Relaxed structures from a DFT study of these cases:
- the reaction AcOH → OAc* + H* (by O-H scission; AcOH = acetic acid) on amorphous WO3 with 4.1 OH per nm² (a model of tungsten's native oxide)
- the reaction OH* + AcOH → OAc* + H2O (AcOH = acetic acid) on amorphous WO3 with 4.1 OH per nm² (a model of tungsten's native oxide)
- acetic acid adsorbed on amorphous WO3 with 4.1 OH per nm² (a model of tungsten's native oxide)

They can include metastable forms and reference structures, such as a clean host or a free molecule. Learned potentials proposed many of the starting structures, and made any amorphous part.

A slab (C2H10O77W24), relaxed in r2SCAN+rVV10 with the first 41 atoms held:
113
Lattice="13 0 0 -6.5 11.2583 0 0 0 30" pbc="T T F"
O 9.265 6.312 6
O 4.03 7.802 6.834
O 5.082 1.396 6.901
O 6.802 7.093 6.996
W 8.525 6.497 7.505
O 9.619 2.319 7.848
W 5.19 7.299 7.954
O -4.59 11.031 8.09
O 8.461 4.839 8.161
O -3.351 7.589 8.39
W 5.209 1.922 8.495
O -0.436 8.037 8.542
O 4.078 3.421 8.591
O 6.772 2.964 8.651
O 0 2.267 8.779
O 4.562 5.848 8.786
O 1.914 5.646 9.039
W 8.707 3.062 9.056
O 5.324 8.605 9.173
O 6.236 0.538 9.312
O -2.498 9.728 9.434
O 3.776 1.086 9.534
O 7.17 6.813 9.628
W -1.751 8.041 9.59
W 3.144 4.679 9.686
W -3.952 10.958 9.659
O -5.116 9.355 10.006
O -2.032 6.262 10.066
O 8.383 1.628 10.191
O 9.856 3.882 10.182
O 2.038 3.284 10.321
W 0.402 2.379 10.408
O 1.269 0.734 10.642
W 6.707 8.163 10.662
O -0.513 4.042 10.75
W 7.045 0.512 11.014
O 11.819 1.503 11.228
O 2.555 7.682 11.188
O 1.342 10.29 11.179
O 3.686 5.254 11.292
O -0.996 8.367 11.286
O 5.69 9.839 11.295
W -1.929 4.937 11.44
O 5.263 7.315 11.645
O 5.396 0.145 11.765
O -3.487 10.379 11.782
O 9.23 5.703 12.026
O 7.743 7.875 12.2
W 5.133 11.233 12.217
O -1.001 6.108 12.421
W 3.565 7.048 12.387
O 7.241 1.703 12.496
O 3.261 1.67 12.585
O 3.478 10.969 12.706
O 0.593 2.705 12.808
O 10.656 3.726 12.77
W 3.886 0.136 12.95
W -0.713 8.178 13.173
O -2.716 7.7 13.329
O 1.009 8.787 13.329
W 8.759 6.801 13.351
O 2.317 6.039 13.481
O 3.564 8.46 13.59
O -1.388 9.68 13.743
O 6.137 11.177 13.663
O 4.627 5.886 14.103
O 7.259 5.892 14.067
O 5.309 0.948 14.226
W 6.804 1.913 14.313
O 7.961 0.078 14.399
O 8.676 2.903 14.381
O 6.107 3.507 14.361
O 2.599 3.558 14.377
W 2.361 9.8 14.42
W 0.743 3.182 14.482
O -3.725 10.937 14.52
O 11.056 1.818 14.632
O 9.724 5.454 14.62
W 10.212 3.714 14.675
O -0.759 4.208 14.699
H -0.698 6.168 14.672
O -0.535 7.129 14.718
O 8.264 8.201 14.857
W 3.038 5.269 15.079
O 3.966 10.509 15.317
O 0.518 1.717 15.457
W 6.063 5.512 15.454
W 11.787 0.483 15.636
W -4.647 9.812 15.614
O 1.766 9.141 15.884
O 1.342 4.57 15.991
O 4.416 4.658 16.139
O 2.663 6.704 16.138
O 6.705 10.451 16.111
O 7.101 1.829 16.216
O 6.051 6.993 16.278
O 10.333 3.553 16.528
H 0.755 5.157 16.513
H 7.605 1.109 16.607
H 7.218 3.569 16.648
O 7.126 4.547 16.63
H 1.836 6.916 16.653
H -2.498 6.797 16.854
H 0.388 8.897 16.896
H 10.697 2.791 17.022
O -3.744 9.629 17.038
O 11.387 1.079 17.194
O -0.502 8.692 17.271
O 0.383 6.649 17.387
C -0.593 7.4 17.475
C -1.961 6.922 17.8
H -1.921 5.959 18.302
H -2.506 7.664 18.379

A slab (C2H10O77W24), relaxed in r2SCAN+rVV10 with the first 41 atoms held:
113
Lattice="13 0 0 -6.5 11.2583 0 0 0 30" pbc="T T F"
O 9.265 6.312 6
O 4.03 7.802 6.834
O 5.082 1.396 6.901
O 6.802 7.093 6.996
W 8.525 6.497 7.505
O 9.619 2.319 7.848
W 5.19 7.299 7.954
O -4.59 11.031 8.09
O 8.461 4.839 8.161
O -3.351 7.589 8.39
W 5.209 1.922 8.495
O -0.436 8.037 8.542
O 4.078 3.421 8.591
O 6.772 2.964 8.651
O 0 2.267 8.779
O 4.562 5.848 8.786
O 1.914 5.646 9.039
W 8.707 3.062 9.056
O 5.324 8.605 9.173
O 6.236 0.538 9.312
O -2.498 9.728 9.434
O 3.776 1.086 9.534
O 7.17 6.813 9.628
W -1.751 8.041 9.59
W 3.144 4.679 9.686
W -3.952 10.958 9.659
O -5.116 9.355 10.006
O -2.032 6.262 10.066
O 8.383 1.628 10.191
O 9.856 3.882 10.182
O 2.038 3.284 10.321
W 0.402 2.379 10.408
O 1.269 0.734 10.642
W 6.707 8.163 10.662
O -0.513 4.042 10.75
W 7.045 0.512 11.014
O 11.819 1.503 11.228
O 2.555 7.682 11.188
O 1.342 10.29 11.179
O 3.686 5.254 11.292
O -0.996 8.367 11.286
O 5.695 9.832 11.319
W -1.934 4.931 11.45
O 5.277 7.294 11.64
O 5.366 0.181 11.736
O -3.509 10.399 11.782
O 9.233 5.733 12.029
O 7.749 7.887 12.198
W 5.135 11.235 12.227
O -1.016 6.107 12.444
W 3.579 7.039 12.367
O 7.25 1.658 12.498
O 3.242 1.696 12.616
O 3.485 10.959 12.718
O 0.639 2.823 12.85
O 10.613 3.737 12.773
W 3.886 0.157 12.936
W -0.721 8.16 13.18
W 8.737 6.804 13.36
O -2.722 7.689 13.438
O 0.997 8.656 13.364
O 2.374 5.999 13.465
O 3.579 8.445 13.574
O -1.381 9.699 13.655
O 6.13 11.21 13.681
O 4.655 5.859 14.115
O 7.258 5.88 14.063
O 5.301 0.946 14.225
W 6.783 1.931 14.327
O 6.061 3.52 14.3
O 8.612 2.898 14.359
W 2.397 9.771 14.447
O 1.425 11.234 14.385
W 0.718 3.256 14.53
O -3.728 10.927 14.518
O 9.689 5.458 14.65
O 10.944 1.768 14.665
O 2.598 3.507 14.709
W 10.152 3.71 14.706
O -0.906 4.081 14.762
O -0.587 7.168 14.839
O 8.176 8.241 14.827
H -1.396 6.671 15.036
W 3.088 5.313 15.105
O 3.968 10.462 15.343
H 0.482 5.796 15.425
O 0.429 1.786 15.492
O 1.108 5.046 15.547
W 6.094 5.455 15.477
W -4.651 9.822 15.613
W 11.759 0.502 15.66
O 1.791 9.006 15.868
O 6.732 10.496 16.133
O 7.079 1.78 16.179
O 4.437 4.668 16.191
O 2.876 6.756 16.204
H 2.292 7.566 16.188
O 6.116 6.928 16.316
O 10.176 3.507 16.55
H 7.212 3.466 16.632
O 7.154 4.452 16.612
H 6.623 0.998 16.657
O -3.698 9.577 17.016
H 10.525 2.757 17.068
O -0.76 11.118 17.12
O 11.344 1.055 17.226
H -2.095 9.372 17.739
C -0.418 10.226 17.888
H 1.617 10.819 18.114
O -1.229 9.231 18.189
H 1.26 9.151 18.647
C 0.891 10.173 18.601
H 0.734 10.518 19.626

A slab (C2H10O77W24), relaxed in r2SCAN+rVV10 with the first 41 atoms held:
113
Lattice="13 0 0 -6.5 11.2583 0 0 0 30" pbc="T T F"
O 9.265 6.312 6
O 4.03 7.802 6.834
O 5.082 1.396 6.901
O 6.802 7.093 6.996
W 8.525 6.497 7.505
O 9.619 2.319 7.848
W 5.19 7.299 7.954
O -4.59 11.031 8.09
O 8.461 4.839 8.161
O -3.351 7.589 8.39
W 5.209 1.922 8.495
O -0.436 8.037 8.542
O 4.078 3.421 8.591
O 6.772 2.964 8.651
O 0 2.267 8.779
O 4.562 5.848 8.786
O 1.914 5.646 9.039
W 8.707 3.062 9.056
O 5.324 8.605 9.173
O 6.236 0.538 9.312
O -2.498 9.728 9.434
O 3.776 1.086 9.534
O 7.17 6.813 9.628
W -1.751 8.041 9.59
W 3.144 4.679 9.686
W -3.952 10.958 9.659
O -5.116 9.355 10.006
O -2.032 6.262 10.066
O 8.383 1.628 10.191
O 9.856 3.882 10.182
O 2.038 3.284 10.321
W 0.402 2.379 10.408
O 1.269 0.734 10.642
W 6.707 8.163 10.662
O -0.513 4.042 10.75
W 7.045 0.512 11.014
O 11.819 1.503 11.228
O 2.555 7.682 11.188
O 1.342 10.29 11.179
O 3.686 5.254 11.292
O -0.996 8.367 11.286
O 5.691 9.83 11.322
W -1.935 4.937 11.453
O 5.277 7.291 11.645
O 5.377 0.194 11.741
O -3.489 10.381 11.751
O 9.264 5.765 12.057
O 7.764 7.87 12.173
W 5.132 11.235 12.228
O -1.004 6.112 12.444
W 3.583 7.037 12.363
O 7.251 1.671 12.516
O 3.211 1.636 12.707
O 3.481 10.954 12.724
O 0.664 2.847 12.845
O 10.625 3.739 12.775
W 3.885 0.094 12.957
W -0.686 8.139 13.175
W 8.746 6.838 13.389
O 1.03 8.638 13.357
O 2.394 5.987 13.471
O -2.703 7.702 13.502
O 3.591 8.437 13.582
O -1.314 9.693 13.629
O 6.131 11.217 13.674
O 4.676 5.836 14.122
O 7.272 5.88 14.08
O 5.315 0.912 14.245
W 6.806 1.883 14.33
O 8.628 2.887 14.351
O 6.082 3.467 14.415
O 1.448 11.252 14.428
W 0.734 3.254 14.53
W 2.424 9.769 14.453
O -3.612 10.731 14.498
O 10.944 1.753 14.685
W 10.161 3.702 14.707
O 9.692 5.448 14.66
O 8.092 8.332 14.725
O 2.62 3.496 14.76
O -0.894 4.062 14.769
O -0.543 7.159 14.844
W 3.103 5.308 15.114
H -1.37 6.708 15.073
O 3.975 10.453 15.345
H 0.494 5.805 15.391
O 0.423 1.775 15.466
O 1.116 5.051 15.533
W 6.113 5.477 15.497
W 11.788 0.486 15.669
W -4.622 9.798 15.711
O 1.814 9.003 15.866
O 6.698 10.427 16.136
O 7.114 1.776 16.235
O 4.457 4.693 16.223
O 2.885 6.751 16.21
H 2.292 7.552 16.21
O 6.12 6.958 16.318
H 7.591 1.028 16.606
H 7.318 3.532 16.647
O 10.176 3.498 16.558
O 7.196 4.506 16.645
O 2.46 0.444 16.823
H 4.383 2.45 17.015
O -3.748 9.078 17.016
H 10.572 2.76 17.06
O 11.374 1.045 17.235
C 3.442 0.658 17.548
H -2.702 10.093 17.76
C 3.86 2.041 17.883
H 2.98 2.66 18.047
O -2.309 10.965 18.045
H 4.526 2.063 18.74

A slab (C2H10O77W24), relaxed in r2SCAN+rVV10 with the first 41 atoms held:
113
Lattice="13 0 0 -6.5 11.2583 0 0 0 30" pbc="T T F"
O 9.265 6.312 6
O 4.03 7.802 6.834
O 5.082 1.396 6.901
O 6.802 7.093 6.996
W 8.525 6.497 7.505
O 9.619 2.319 7.848
W 5.19 7.299 7.954
O -4.59 11.031 8.09
O 8.461 4.839 8.161
O -3.351 7.589 8.39
W 5.209 1.922 8.495
O -0.436 8.037 8.542
O 4.078 3.421 8.591
O 6.772 2.964 8.651
O 0 2.267 8.779
O 4.562 5.848 8.786
O 1.914 5.646 9.039
W 8.707 3.062 9.056
O 5.324 8.605 9.173
O 6.236 0.538 9.312
O -2.498 9.728 9.434
O 3.776 1.086 9.534
O 7.17 6.813 9.628
W -1.751 8.041 9.59
W 3.144 4.679 9.686
W -3.952 10.958 9.659
O -5.116 9.355 10.006
O -2.032 6.262 10.066
O 8.383 1.628 10.191
O 9.856 3.882 10.182
O 2.038 3.284 10.321
W 0.402 2.379 10.408
O 1.269 0.734 10.642
W 6.707 8.163 10.662
O -0.513 4.042 10.75
W 7.045 0.512 11.014
O 11.819 1.503 11.228
O 2.555 7.682 11.188
O 1.342 10.29 11.179
O 3.686 5.254 11.292
O -0.996 8.367 11.286
O 5.686 9.833 11.32
W -1.932 4.934 11.452
O 5.278 7.291 11.637
O 5.368 0.18 11.734
O -3.505 10.404 11.78
O 9.241 5.733 12.03
O 7.751 7.885 12.195
W 5.126 11.236 12.226
O -1.007 6.109 12.444
W 3.581 7.036 12.363
O 7.255 1.637 12.52
O 3.25 1.703 12.616
O 3.474 10.961 12.729
O 10.632 3.737 12.773
W 3.886 0.161 12.94
O 0.638 2.829 12.852
W -0.714 8.162 13.175
W 8.742 6.806 13.363
O -2.714 7.687 13.43
O 1.002 8.669 13.353
O 2.377 6.003 13.471
O 3.593 8.447 13.565
O -1.378 9.697 13.658
O 6.127 11.214 13.672
O 7.255 5.873 14.048
O 4.658 5.847 14.104
O 5.297 0.923 14.241
W 6.79 1.909 14.341
O 8.621 2.902 14.316
O 6.067 3.494 14.326
W 2.421 9.774 14.44
O 1.427 11.234 14.44
W 0.717 3.255 14.534
O -3.728 10.929 14.512
O 9.691 5.458 14.647
O 10.943 1.767 14.666
O 2.599 3.495 14.718
W 10.149 3.708 14.699
O -0.906 4.076 14.779
O -0.579 7.173 14.841
O 8.188 8.219 14.829
H -1.385 6.665 15.026
W 3.099 5.3 15.103
O 3.972 10.46 15.345
H 0.491 5.801 15.405
O 0.431 1.781 15.495
O 1.113 5.048 15.533
W 6.102 5.463 15.471
W -4.667 9.818 15.6
W 11.762 0.508 15.668
O 1.835 8.952 15.838
O 6.709 10.489 16.123
O 7.102 1.836 16.187
O 4.455 4.653 16.181
O 2.898 6.723 16.229
H 2.323 7.54 16.19
O 6.101 6.943 16.297
O 10.142 3.494 16.544
H 7.269 3.504 16.611
O 7.185 4.489 16.605
H -0.896 10.913 16.645
H 7.475 1.088 16.771
H -0.652 9.153 16.798
O -3.74 9.602 17.008
H 10.495 2.748 17.067
O 11.343 1.062 17.232
C -0.64 10.107 17.328
O 7.949 0.009 17.716
C 0.707 10.315 17.92
H -1.386 10.041 18.121
O 1.07 9.344 18.753
H 1.964 9.55 19.066

A slab (C2H10O77W24), relaxed in r2SCAN+rVV10 with the first 41 atoms held:
113
Lattice="13 0 0 -6.5 11.2583 0 0 0 30" pbc="T T F"
O 9.265 6.312 6
O 4.03 7.802 6.834
O 5.082 1.396 6.901
O 6.802 7.093 6.996
W 8.525 6.497 7.505
O 9.619 2.319 7.848
W 5.19 7.299 7.954
O -4.59 11.031 8.09
O 8.461 4.839 8.161
O -3.351 7.589 8.39
W 5.209 1.922 8.495
O -0.436 8.037 8.542
O 4.078 3.421 8.591
O 6.772 2.964 8.651
O 0 2.267 8.779
O 4.562 5.848 8.786
O 1.914 5.646 9.039
W 8.707 3.062 9.056
O 5.324 8.605 9.173
O 6.236 0.538 9.312
O -2.498 9.728 9.434
O 3.776 1.086 9.534
O 7.17 6.813 9.628
W -1.751 8.041 9.59
W 3.144 4.679 9.686
W -3.952 10.958 9.659
O -5.116 9.355 10.006
O -2.032 6.262 10.066
O 8.383 1.628 10.191
O 9.856 3.882 10.182
O 2.038 3.284 10.321
W 0.402 2.379 10.408
O 1.269 0.734 10.642
W 6.707 8.163 10.662
O -0.513 4.042 10.75
W 7.045 0.512 11.014
O 11.819 1.503 11.228
O 2.555 7.682 11.188
O 1.342 10.29 11.179
O 3.686 5.254 11.292
O -0.996 8.367 11.286
O 5.69 9.84 11.297
W -1.929 4.938 11.439
O 5.263 7.316 11.645
O 5.396 0.146 11.764
O -3.488 10.38 11.781
O 9.23 5.703 12.026
O 7.743 7.872 12.198
W 5.133 11.234 12.218
O -1.002 6.108 12.422
W 3.565 7.048 12.387
O 7.241 1.703 12.496
O 3.261 1.673 12.577
O 3.478 10.969 12.706
O 0.591 2.705 12.812
O 10.656 3.726 12.77
W 3.885 0.14 12.947
W -0.716 8.18 13.175
O -2.718 7.703 13.33
O 1.008 8.785 13.331
W 8.759 6.8 13.352
O 2.319 6.036 13.479
O 3.562 8.459 13.591
O -1.39 9.683 13.742
O 6.136 11.177 13.666
O 4.63 5.884 14.102
O 7.26 5.893 14.07
O 5.305 0.951 14.225
W 6.803 1.912 14.313
O 7.958 0.076 14.399
O 8.674 2.902 14.381
O 6.109 3.507 14.36
O 2.599 3.554 14.377
W 2.359 9.799 14.423
W 0.742 3.183 14.485
O -3.731 10.945 14.516
O 11.053 1.819 14.633
O 9.724 5.454 14.617
W 10.21 3.715 14.671
O -0.76 4.21 14.702
H -0.712 6.175 14.684
O -0.542 7.136 14.724
O 8.253 8.211 14.847
W 3.041 5.265 15.076
O 3.962 10.51 15.319
O 0.514 1.718 15.461
W 6.064 5.511 15.456
W 11.783 0.486 15.639
W -4.654 9.819 15.607
O 1.763 9.14 15.886
O 1.346 4.57 15.99
O 4.419 4.653 16.138
O 2.672 6.704 16.133
O 6.7 10.454 16.114
O 7.1 1.827 16.216
O 6.05 6.991 16.282
O 10.332 3.559 16.528
H 0.763 5.161 16.516
H 7.605 1.107 16.605
H 7.221 3.568 16.647
O 7.129 4.545 16.632
H 1.848 6.913 16.651
H 0.394 8.885 16.914
H 10.696 2.796 17.021
O -3.746 9.632 17.029
O 11.381 1.081 17.197
O -0.491 8.675 17.297
O 0.408 6.637 17.395
H -2.108 5.928 17.486
C -0.569 7.384 17.512
H -2.683 7.619 17.698
C -1.907 6.898 17.939
H -1.885 6.752 19.023

A slab (H6O75W24), relaxed in r2SCAN+rVV10 with the first 41 atoms held:
105
Lattice="13 0 0 -6.5 11.2583 0 0 0 30" pbc="T T F"
O 9.265 6.312 6
O 4.03 7.802 6.834
O 5.082 1.396 6.901
O 6.802 7.093 6.996
W 8.525 6.497 7.505
O 9.619 2.319 7.848
W 5.19 7.299 7.954
O -4.59 11.031 8.09
O 8.461 4.839 8.161
O -3.351 7.589 8.39
W 5.209 1.922 8.495
O -0.436 8.037 8.542
O 4.078 3.421 8.591
O 6.772 2.964 8.651
O 0 2.267 8.779
O 4.562 5.848 8.786
O 1.914 5.646 9.039
W 8.707 3.062 9.056
O 5.324 8.605 9.173
O 6.236 0.538 9.312
O -2.498 9.728 9.434
O 3.776 1.086 9.534
O 7.17 6.813 9.628
W -1.751 8.041 9.59
W 3.144 4.679 9.686
W -3.952 10.958 9.659
O -5.116 9.355 10.006
O -2.032 6.262 10.066
O 8.383 1.628 10.191
O 9.856 3.882 10.182
O 2.038 3.284 10.321
W 0.402 2.379 10.408
O 1.269 0.734 10.642
W 6.707 8.163 10.662
O -0.513 4.042 10.75
W 7.045 0.512 11.014
O 11.819 1.503 11.228
O 2.555 7.682 11.188
O 1.342 10.29 11.179
O 3.686 5.254 11.292
O -0.996 8.367 11.286
O 5.678 9.838 11.298
W -1.929 4.94 11.443
O 5.265 7.309 11.643
O 5.391 0.156 11.758
O -3.489 10.383 11.778
O 9.237 5.715 12.022
O 7.745 7.873 12.195
W 5.127 11.236 12.217
O -0.999 6.108 12.428
W 3.572 7.045 12.38
O 7.255 1.678 12.512
O 3.255 1.677 12.586
O 3.468 10.98 12.714
O 0.585 2.706 12.806
O 10.647 3.727 12.768
W 3.883 0.142 12.947
W -0.703 8.183 13.176
O -2.706 7.698 13.347
O 1.018 8.797 13.306
W 8.766 6.805 13.356
O 2.316 6.071 13.513
O 3.589 8.47 13.567
O -1.382 9.689 13.728
O 6.139 11.18 13.656
O 4.623 5.857 14.088
O 7.257 5.888 14.056
O 5.304 0.949 14.225
W 6.801 1.909 14.325
O 7.945 0.058 14.449
O 8.67 2.891 14.387
O 6.103 3.503 14.361
O 2.577 3.575 14.395
W 2.378 9.805 14.396
W 0.733 3.191 14.475
O -3.727 10.938 14.512
O 11.06 1.821 14.625
O 9.712 5.449 14.61
W 10.204 3.711 14.677
O -0.771 4.213 14.698
H -0.759 6.214 14.708
O -0.505 7.155 14.738
O 8.245 8.206 14.837
W 3.038 5.296 15.099
O 3.969 10.514 15.316
W 6.066 5.51 15.439
O 0.516 1.729 15.459
W 11.79 0.491 15.64
W -4.65 9.813 15.605
O 1.822 9.043 15.833
O 1.314 4.627 15.987
O 4.404 4.669 16.148
H 2.214 7.593 16.135
O 6.708 10.464 16.112
O 7.076 1.832 16.228
O 2.739 6.742 16.165
O 6.04 6.999 16.248
H 0.705 5.24 16.416
O 10.323 3.548 16.524
H 7.518 1.083 16.64
O 7.114 4.55 16.629
H 7.201 3.573 16.665
H 10.68 2.793 17.034
O -3.736 9.624 17.018
O 11.38 1.085 17.194

A slab (C2H10O77W24), relaxed in r2SCAN+rVV10 with the first 41 atoms held:
113
Lattice="13 0 0 -6.5 11.2583 0 0 0 30" pbc="T T F"
O 9.265 6.312 6
O 4.03 7.802 6.834
O 5.083 1.396 6.901
O 6.802 7.093 6.995
W 8.525 6.497 7.505
O 9.619 2.319 7.848
W 5.19 7.299 7.954
O -4.59 11.031 8.09
O 8.461 4.839 8.161
O -3.351 7.589 8.39
W 5.209 1.922 8.495
O -0.436 8.037 8.541
O 4.078 3.421 8.591
O 6.772 2.964 8.651
O 0 2.267 8.779
O 4.562 5.848 8.786
O 1.914 5.646 9.039
W 8.707 3.062 9.056
O 5.324 8.605 9.173
O 6.236 0.538 9.312
O -2.498 9.727 9.434
O 3.776 1.086 9.534
O 7.17 6.813 9.628
W -1.751 8.041 9.59
W 3.143 4.679 9.686
W -3.952 10.958 9.659
O -5.116 9.355 10.006
O -2.032 6.262 10.066
O 8.383 1.628 10.191
O 9.856 3.882 10.182
O 2.038 3.284 10.321
W 0.402 2.379 10.408
O 1.269 0.734 10.642
W 6.707 8.163 10.662
O -0.513 4.042 10.75
W 7.045 0.512 11.014
O 11.819 1.503 11.228
O 2.555 7.682 11.188
O 1.342 10.29 11.179
O 3.686 5.254 11.291
O -0.996 8.367 11.286
O 5.684 9.819 11.317
W -1.939 4.948 11.463
O 5.282 7.283 11.641
O 5.372 0.206 11.741
O -3.487 10.373 11.749
O 9.298 5.772 12.071
O 7.763 7.88 12.189
W 5.118 11.231 12.211
O -0.993 6.12 12.445
W 3.584 7.029 12.357
O 7.278 1.639 12.533
O 3.204 1.619 12.726
O 3.471 10.953 12.729
O 10.648 3.738 12.794
O 0.653 2.844 12.856
W 3.884 0.077 12.959
W -0.676 8.146 13.175
W 8.751 6.862 13.409
O 1.041 8.652 13.357
O 2.389 6 13.473
O -2.697 7.718 13.499
O 3.61 8.426 13.581
O -1.311 9.699 13.628
O 6.123 11.251 13.644
O 7.277 5.811 14.015
O 4.675 5.777 14.069
O 5.328 0.893 14.247
W 6.823 1.843 14.344
O 8.648 2.877 14.361
O 6.101 3.437 14.405
W 0.742 3.249 14.539
W 2.45 9.759 14.455
O -3.65 10.716 14.498
O 1.47 11.244 14.46
O 10.964 1.756 14.733
O 2.626 3.493 14.731
W 10.172 3.706 14.711
O 9.7 5.449 14.68
O -0.883 4.056 14.801
O -0.518 7.169 14.841
O 8.135 8.168 14.873
W 3.115 5.294 15.1
H -1.371 6.8 15.117
H 7.292 7.881 15.292
O 4.02 10.431 15.333
W 6.123 5.392 15.424
H 0.508 5.805 15.373
O 0.472 1.764 15.483
O 1.131 5.054 15.528
W 11.831 0.467 15.654
O 1.855 8.983 15.869
W -4.381 10.086 16.044
O 6.824 10.438 16.007
O 7.142 1.767 16.242
O 4.478 4.663 16.191
O 2.929 6.736 16.202
O 6.157 6.929 16.181
H 2.341 7.542 16.211
O -2.742 8.737 16.407
H 7.611 1.024 16.635
O 10.183 3.524 16.581
O 7.225 4.484 16.61
H 7.33 3.507 16.656
H 10.597 2.791 17.07
O -3.815 11.232 17.149
O 11.455 0.963 17.248
C -3.423 8.103 17.277
H -3.347 6.015 17.354
O -4.586 8.582 17.511
H -1.861 6.818 17.912
C -2.947 6.864 17.922
H -3.34 6.791 18.934

A slab (C2H10O77W24), relaxed in r2SCAN+rVV10 with the first 41 atoms held:
113
Lattice="13 0 0 -6.5 11.2583 0 0 0 30" pbc="T T F"
O 9.265 6.312 6
O 4.03 7.802 6.834
O 5.082 1.396 6.901
O 6.802 7.093 6.996
W 8.525 6.497 7.505
O 9.619 2.319 7.848
W 5.19 7.299 7.954
O -4.59 11.031 8.09
O 8.461 4.839 8.161
O -3.351 7.589 8.39
W 5.209 1.922 8.495
O -0.436 8.037 8.541
O 4.078 3.421 8.591
O 6.772 2.964 8.651
O 0 2.267 8.779
O 4.562 5.848 8.786
O 1.914 5.646 9.039
W 8.707 3.062 9.056
O 5.324 8.605 9.173
O 6.236 0.538 9.312
O -2.498 9.728 9.434
O 3.776 1.086 9.534
O 7.17 6.813 9.628
W -1.751 8.041 9.59
W 3.144 4.679 9.686
W -3.952 10.958 9.659
O -5.116 9.355 10.006
O -2.032 6.262 10.066
O 8.383 1.628 10.191
O 9.856 3.882 10.182
O 2.038 3.284 10.321
W 0.402 2.379 10.408
O 1.269 0.734 10.642
W 6.707 8.163 10.662
O -0.513 4.042 10.75
W 7.045 0.512 11.014
O 11.819 1.503 11.228
O 2.555 7.682 11.188
O 1.342 10.29 11.179
O 3.686 5.254 11.291
O -0.996 8.367 11.286
O 5.682 9.821 11.312
W -1.933 4.951 11.464
O 5.279 7.283 11.638
O 5.37 0.201 11.744
O -3.488 10.373 11.749
O 9.295 5.765 12.057
O 7.759 7.878 12.186
W 5.119 11.23 12.208
W 3.585 7.029 12.356
O 7.268 1.643 12.53
O -0.986 6.119 12.462
O 3.189 1.611 12.742
O 3.47 10.952 12.72
O 0.641 2.838 12.847
O 10.644 3.739 12.789
W 3.882 0.074 12.963
W -0.668 8.143 13.184
O 1.059 8.669 13.316
W 8.752 6.85 13.397
O 2.363 6.012 13.473
O -2.714 7.726 13.475
O 3.617 8.424 13.58
O -1.301 9.691 13.63
O 6.123 11.239 13.644
O 7.245 5.816 13.991
O 4.646 5.778 14.056
O 5.325 0.885 14.248
W 6.817 1.847 14.341
O 8.641 2.861 14.351
O 6.086 3.437 14.401
W 2.434 9.753 14.434
W 0.726 3.239 14.533
O -3.637 10.677 14.499
O 1.469 11.248 14.452
O 10.953 1.741 14.733
O 2.605 3.5 14.726
W 10.159 3.706 14.704
O 9.658 5.433 14.66
O -0.902 4.036 14.799
O -0.545 7.27 14.894
O 8.125 8.153 14.869
W 3.083 5.303 15.094
H 7.281 7.86 15.285
O 4.017 10.414 15.327
W 6.101 5.403 15.402
H 0.443 5.769 15.423
O 0.467 1.751 15.474
O 1.098 5.042 15.533
H -1.278 7.53 15.484
W 11.822 0.452 15.644
O 1.829 8.981 15.848
W -4.378 10.017 16.029
O 6.853 10.435 16.008
O 7.136 1.772 16.24
O 4.456 4.676 16.176
O 2.892 6.738 16.206
O 6.134 6.943 16.156
H 2.312 7.55 16.196
O -2.695 8.594 16.359
H 7.629 1.043 16.629
H 7.313 3.526 16.644
O 10.162 3.516 16.575
O 7.206 4.501 16.593
H 10.586 2.789 17.062
O 11.459 0.941 17.243
C -3.391 7.989 17.237
O -3.752 11.107 17.162
H 9.561 5.902 17.388
O -4.536 8.501 17.479
H -1.876 6.618 17.831
C -2.955 6.742 17.898
H -3.288 6.731 18.934
